Relaxed surfaces of MoTaN2 (P63/mmc)

Miller indices refer to the conventional cell with roughly a = 2.9 Å, c = 11.4 Å. A slab's termination, or an adsorbate's site, needn't be the most stable one. Unless it was free, the lattice is the bulk crystal's, which may come from another functional.

A (10-10) slab (10 Mo, 20 N and 10 Ta atoms), relaxed in r2SCAN:
40
Lattice="2.896 0 0 0 11.4537 0 0 0 26.6038" pbc="T T F"
N 0 7.122 7.643
N 0 10.058 7.643
Ta 1.448 8.59 8.206
Ta 1.448 2.863 8.278
Mo 1.448 5.829 8.428
Mo 1.448 11.352 8.428
N 0 1.483 9.042
N 0 4.244 9.042
N 1.448 7.22 9.971
N 1.448 9.961 9.971
Mo 0 0.007 10.75
Ta 0 2.863 10.767
Mo 0 5.72 10.75
Ta 0 8.59 10.806
N 1.448 1.459 11.612
N 1.448 4.268 11.612
N 0 7.18 12.471
N 0 10 12.471
Mo 1.448 0 13.302
Ta 1.448 2.863 13.288
Mo 1.448 5.727 13.302
Ta 1.448 8.59 13.316
N 0 1.454 14.133
N 0 4.273 14.133
N 1.448 7.186 14.992
N 1.448 9.995 14.992
Ta 0 2.863 15.798
Ta 0 8.59 15.837
Mo 0 5.734 15.854
Mo 0 11.447 15.854
N 1.448 1.493 16.633
N 1.448 4.234 16.633
N 0 7.21 17.562
N 0 9.971 17.562
Mo 1.448 0.102 18.176
Mo 1.448 5.625 18.176
Ta 1.448 8.59 18.326
Ta 1.448 2.863 18.398
N 0 1.395 18.96
N 0 4.332 18.96

A (10-11) slab (20 Mo, 40 N and 20 Ta atoms), relaxed in r2SCAN:
80
Lattice="2.896 0 0 0 23.4501 0 0 0 27.1496" pbc="T T F"
N 1.448 1.392 7.466
Mo 0 23.442 7.81
Ta 1.448 14.26 7.931
Ta 0 2.773 7.992
N 0 15.734 8.224
N 1.448 7.099 8.347
N 0 18.69 8.402
N 0 12.954 8.55
Mo 0 5.671 8.858
N 1.448 9.98 8.898
Mo 1.448 17.182 8.892
N 0 21.649 8.876
N 1.448 4.022 9.046
Ta 0 8.454 9.175
Ta 1.448 20.019 9.242
Mo 0 11.177 9.892
Mo 1.448 22.789 10.05
Ta 0 14.075 10.408
Ta 1.448 2.25 10.481
N 0 6.708 10.636
N 1.448 18.384 10.687
N 1.448 12.525 10.945
N 0 0.732 11.061
Mo 1.448 5.077 11.067
N 0 9.397 11.17
Mo 0 16.821 11.218
N 1.448 21.069 11.253
N 0 3.438 11.606
N 1.448 15.201 11.601
Ta 1.448 7.881 11.727
Ta 0 19.581 11.794
Mo 1.448 10.712 12.157
Mo 0 22.368 12.335
Ta 1.448 13.459 12.893
Ta 0 1.715 12.971
N 1.448 6.126 13.056
N 0 17.862 13.144
N 0 11.883 13.392
N 1.448 0.124 13.501
Mo 0 4.521 13.575
N 1.448 8.919 13.649
Mo 1.448 16.246 13.575
N 0 20.61 13.758
N 0 14.631 14.005
N 1.448 2.917 14.094
Ta 0 7.328 14.179
Ta 1.448 19.034 14.257
Mo 0 10.125 14.814
Mo 1.448 21.781 14.992
Ta 1.448 1.162 15.423
Ta 0 12.912 15.355
N 0 5.604 15.544
N 1.448 17.292 15.549
N 1.448 11.424 15.896
Mo 0 15.672 15.932
N 0 23.096 15.979
Mo 1.448 3.966 16.082
N 0 8.311 16.089
N 1.448 19.968 16.204
N 0 2.335 16.513
N 1.448 14.109 16.462
Ta 1.448 6.792 16.668
Ta 0 18.418 16.741
Mo 1.448 9.704 17.1
Mo 0 21.316 17.257
Ta 1.448 12.474 17.908
Ta 0 0.589 17.975
N 1.448 5.021 18.104
Mo 0 3.372 18.292
N 0 10.844 18.274
Mo 1.448 15.311 18.257
N 1.448 22.513 18.252
N 0 19.539 18.599
N 0 13.803 18.748
N 1.448 1.943 18.802
N 0 16.759 18.926
Ta 0 6.27 19.157
Ta 1.448 18.233 19.219
Mo 0 9.051 19.339
N 1.448 7.651 19.684

A (20-21) slab (18 Mo, 36 N and 18 Ta atoms), relaxed in r2SCAN with the first 27 atoms held:
72
Lattice="2.896 0 0 1.448 23.0443 0 0 0 26.217" pbc="T T F"
Mo 2.896 10.84 11.239
N 1.448 18.073 11.19
N 1.448 3.607 11.288
N 1.448 20.867 11.496
Ta 2.896 13.686 11.55
Mo 2.896 16.533 11.862
N 1.448 12.198 12.228
Ta 2.896 19.379 12.174
N 2.896 6.414 12.436
N 1.448 14.992 12.534
Mo 2.896 22.225 12.485
N 2.896 9.209 12.742
Ta 1.448 2.028 12.797
Mo 1.448 4.874 13.108
Ta 1.448 7.72 13.42
N 2.896 0.539 13.475
Mo 1.448 10.567 13.732
N 2.896 17.8 13.683
N 2.896 3.334 13.781
Ta 1.448 13.413 14.043
N 2.896 20.594 13.989
Mo 1.448 16.26 14.355
N 2.896 11.925 14.721
Ta 1.448 19.106 14.667
N 1.448 6.141 14.929
N 2.896 14.719 15.027
Mo 1.448 21.952 14.978
N 2.896 1.144 7.338
N 2.896 6.897 7.63
Ta 1.448 2.561 7.734
Mo 2.896 22.822 7.815
N 2.896 9.81 7.987
Mo 1.448 5.495 8.287
Ta 1.448 8.269 8.351
N 2.896 3.91 8.669
Mo 1.448 10.992 8.916
N 2.896 18.258 8.884
Ta 1.448 13.953 9.075
N 2.896 21.197 9.07
Mo 1.448 16.869 9.547
Ta 1.448 19.648 9.595
N 2.896 12.499 9.689
N 1.448 6.726 9.951
N 2.896 15.244 9.985
Mo 1.448 22.454 10.1
Ta 2.896 2.31 10.274
N 1.448 9.453 10.287
Mo 2.896 5.156 10.517
Ta 2.896 7.993 10.939
N 1.448 0.86 10.998
N 1.448 8.876 15.231
Ta 2.896 1.757 15.279
Mo 2.896 4.582 15.461
N 1.448 0.322 15.935
Ta 2.896 7.425 15.956
Mo 2.896 10.314 16.136
N 1.448 3.091 16.225
N 1.448 17.561 16.266
N 1.448 20.328 16.524
Ta 2.896 13.078 16.614
Mo 2.896 15.89 16.667
N 1.448 11.595 17.019
Ta 2.896 18.883 17.138
N 1.448 14.524 17.308
Mo 2.896 21.889 17.346
N 2.896 8.728 17.674
Ta 1.448 1.618 17.831
Mo 1.448 4.468 17.862
N 2.896 0.065 18.232
N 2.896 5.997 18.316
Ta 1.448 7.495 18.437
N 2.896 3.043 18.515

A (10-12) slab (10 Mo, 20 N and 10 Ta atoms), relaxed in r2SCAN:
40
Lattice="2.896 0 0 0 12.5039 0 0 0 26.3866" pbc="T T F"
Ta 0 2.302 7.335
N 1.448 0.892 7.691
N 1.448 3.676 7.983
N 1.448 6.645 8.574
Mo 0 5.073 8.789
Mo 1.448 11.453 8.808
N 1.448 9.48 9.473
Ta 0 7.811 9.627
Ta 1.448 1.684 9.705
N 0 0.031 9.953
N 0 5.91 10.752
Mo 0 10.477 10.818
Mo 1.448 4.266 10.981
N 0 2.583 11.066
N 0 8.499 11.782
Ta 0 0.607 12.038
Ta 1.448 6.899 12.042
N 1.448 11.485 12.241
N 1.448 4.915 13.041
Mo 0 3.234 13.193
Mo 1.448 9.486 13.193
N 1.448 1.553 13.345
N 1.448 7.486 14.146
Ta 0 5.86 14.349
Ta 1.448 12.073 14.345
N 0 10.472 14.604
N 0 3.884 15.321
Mo 1.448 2.201 15.406
N 0 0.557 15.635
Mo 0 8.494 15.569
N 0 6.437 16.434
Ta 1.448 4.784 16.681
Ta 0 11.16 16.76
N 1.448 9.492 16.914
Mo 0 1.395 17.597
Mo 1.448 7.518 17.579
N 1.448 12.326 17.813
N 1.448 2.792 18.404
N 1.448 5.575 18.695
Ta 0 4.166 19.052
